Relaxed structures from a DFT study of a free-standing (100) film of 6 cation layers cut from monoclinic (P21/c) Hf0.5Zr0.5O2; Hf and Zr in alternate planes, with 3 H2O taken up on each face per 27 Å² cell

They can include metastable forms, forms that only their symmetry keeps from distorting, and reference structures, such as a clean host or a free molecule. Many lattices were held, and may come from another functional. Learned potentials proposed many of the starting structures, and made any amorphous part.

A film (12 H, 6 Hf, 30 O and 6 Zr atoms), relaxed in r2SCAN+rVV10:
54
Lattice="5.2088 0 0 0 5.2685 0 0 0 33.4" pbc="T T F"
H 2.762 2.733 6.983
O 2.092 2.301 7.521
H 2.568 1.544 7.938
H 0.007 2.984 8.266
H 3.76 4.755 8.729
O 3.413 0.373 8.994
H 2.137 3.239 9.031
O 4.633 3.279 8.977
H 5.146 0.702 9.3
O 0.687 0.994 9.861
O 1.951 3.528 9.952
Zr 2.416 0.233 10.761
Hf 0.163 2.882 10.82
O 3.848 1.576 11.648
O 3.953 4.199 11.662
O 1.349 1.654 12.182
O 1.248 4.275 12.165
Zr 4.996 0.329 13.042
Hf 2.791 2.96 13.035
O 3.38 4.766 14.042
O 4.372 2.14 14.061
O 0.775 0.266 14.831
O 1.763 2.894 14.799
Hf 0.197 2.072 15.831
Zr 2.38 4.707 15.825
O 3.85 0.747 16.692
O 3.941 3.358 16.688
O 1.337 0.857 17.223
O 1.247 3.467 17.217
Hf 2.801 2.142 18.08
Zr 4.985 4.775 18.083
O 4.369 1.319 19.109
O 3.383 3.947 19.084
O 1.767 2.077 19.849
O 0.779 4.717 19.866
Hf 0.188 1.252 20.873
Zr 2.392 3.884 20.872
O 3.952 2.556 21.733
O 3.856 5.209 21.746
O 1.345 0.018 22.248
O 1.24 2.636 22.265
Hf 2.767 1.337 23.105
Zr 5.021 3.983 23.147
O 4.494 0.629 24.01
O 3.282 3.249 24.03
H 2.52 3.554 24.571
O 1.979 1.048 24.943
O 0.823 3.792 24.918
H 4.635 0.903 24.951
H 1.414 1.737 25.315
H 1.084 4.665 25.279
H 4.768 2.637 26.138
H 3.564 1.687 26.317
O 4.528 1.737 26.417

A film (12 H, 6 Hf, 30 O and 6 Zr atoms), relaxed in r2SCAN+rVV10:
54
Lattice="5.2088 0 0 0 5.2685 0 0 0 33.9" pbc="T T F"
H 5.009 0.086 6.993
O 0.483 4.937 7.525
H 0.02 4.177 7.958
H 2.525 0.352 8.209
H 4.066 2.154 8.694
O 3.121 0.643 8.913
H 0.429 0.606 9.031
O 4.397 3.024 9.004
H 2.622 3.302 9.27
O 1.88 3.598 9.836
O 0.611 0.893 9.954
Zr 2.446 0.243 10.78
Hf 0.185 2.849 10.766
O 3.966 4.179 11.626
O 3.858 1.578 11.651
O 1.36 1.648 12.15
O 1.258 4.26 12.159
Zr 5.019 0.314 13.019
Hf 2.811 2.957 13.021
O 4.395 2.132 14.047
O 3.402 4.758 14.018
O 0.798 0.256 14.809
O 1.788 2.884 14.785
Hf 0.217 2.063 15.81
Zr 2.402 4.699 15.809
O 3.873 0.738 16.672
O 3.964 3.35 16.667
O 1.36 0.846 17.203
O 1.269 3.459 17.198
Hf 2.823 2.133 18.058
Zr 5.008 4.767 18.063
O 4.391 1.312 19.088
O 3.401 3.939 19.058
O 1.789 2.065 19.826
O 0.797 4.707 19.847
Zr 2.414 3.875 20.846
Hf 0.208 1.245 20.853
O 3.974 2.551 21.705
O 3.874 5.199 21.723
O 1.37 0.006 22.226
O 1.264 2.629 22.24
Hf 2.788 1.324 23.067
Zr 5.041 3.973 23.126
O 4.575 0.678 23.935
O 3.312 3.212 24.025
H 2.562 3.505 24.586
O 2.047 0.928 24.909
H 4.761 0.968 24.855
O 0.829 3.834 24.893
H 1.176 4.721 25.157
H 2.629 1.225 25.62
H 5.19 2.664 25.947
O 4.714 1.907 26.363
H 0.172 1.479 26.907

A film (12 H, 6 Hf, 30 O and 6 Zr atoms), relaxed in r2SCAN+rVV10:
54
Lattice="5.2088 0 0 0 5.2685 0 0 0 32.9" pbc="T T F"
O 1.902 2.489 6.997
H 0.941 2.548 7.121
H 2.138 1.585 7.264
H 4.026 2.462 8.113
H 3.699 4.815 8.135
O 3.444 0.417 8.504
O 4.596 3.154 8.474
H 2.038 3.308 8.463
H 5.136 0.652 8.85
O 0.693 0.958 9.388
O 1.902 3.579 9.407
Zr 2.431 0.222 10.272
Hf 0.177 2.868 10.314
O 3.86 1.569 11.154
O 3.965 4.187 11.17
O 1.363 1.649 11.685
O 1.267 4.264 11.673
Zr 5.014 0.32 12.548
Hf 2.808 2.952 12.545
O 4.389 2.128 13.569
O 3.401 4.756 13.552
O 0.795 0.258 14.334
O 1.78 2.886 14.308
Hf 0.214 2.063 15.338
Zr 2.398 4.698 15.334
O 3.869 0.737 16.2
O 3.959 3.35 16.194
O 1.354 0.846 16.728
O 1.263 3.459 16.725
Hf 2.817 2.134 17.586
Zr 5.002 4.767 17.59
O 4.386 1.312 18.615
O 3.399 3.939 18.588
O 1.782 2.066 19.347
O 0.792 4.71 19.38
Hf 0.203 1.242 20.378
Zr 2.408 3.882 20.376
O 3.959 2.55 21.246
O 3.859 5.203 21.241
O 1.257 2.623 21.746
O 1.36 0.016 21.774
Hf 2.788 1.347 22.629
Zr 5.043 3.958 22.628
O 4.492 0.624 23.548
O 3.274 3.245 23.496
H 0.057 0.934 24.071
O 1.767 1.12 24.388
H 3.126 3.52 24.438
O 0.589 3.68 24.484
H 1.548 1.973 24.806
H 1.142 4.383 24.852
H 3.031 5.236 25.6
H 4.215 4.268 25.807
O 3.252 4.338 25.903
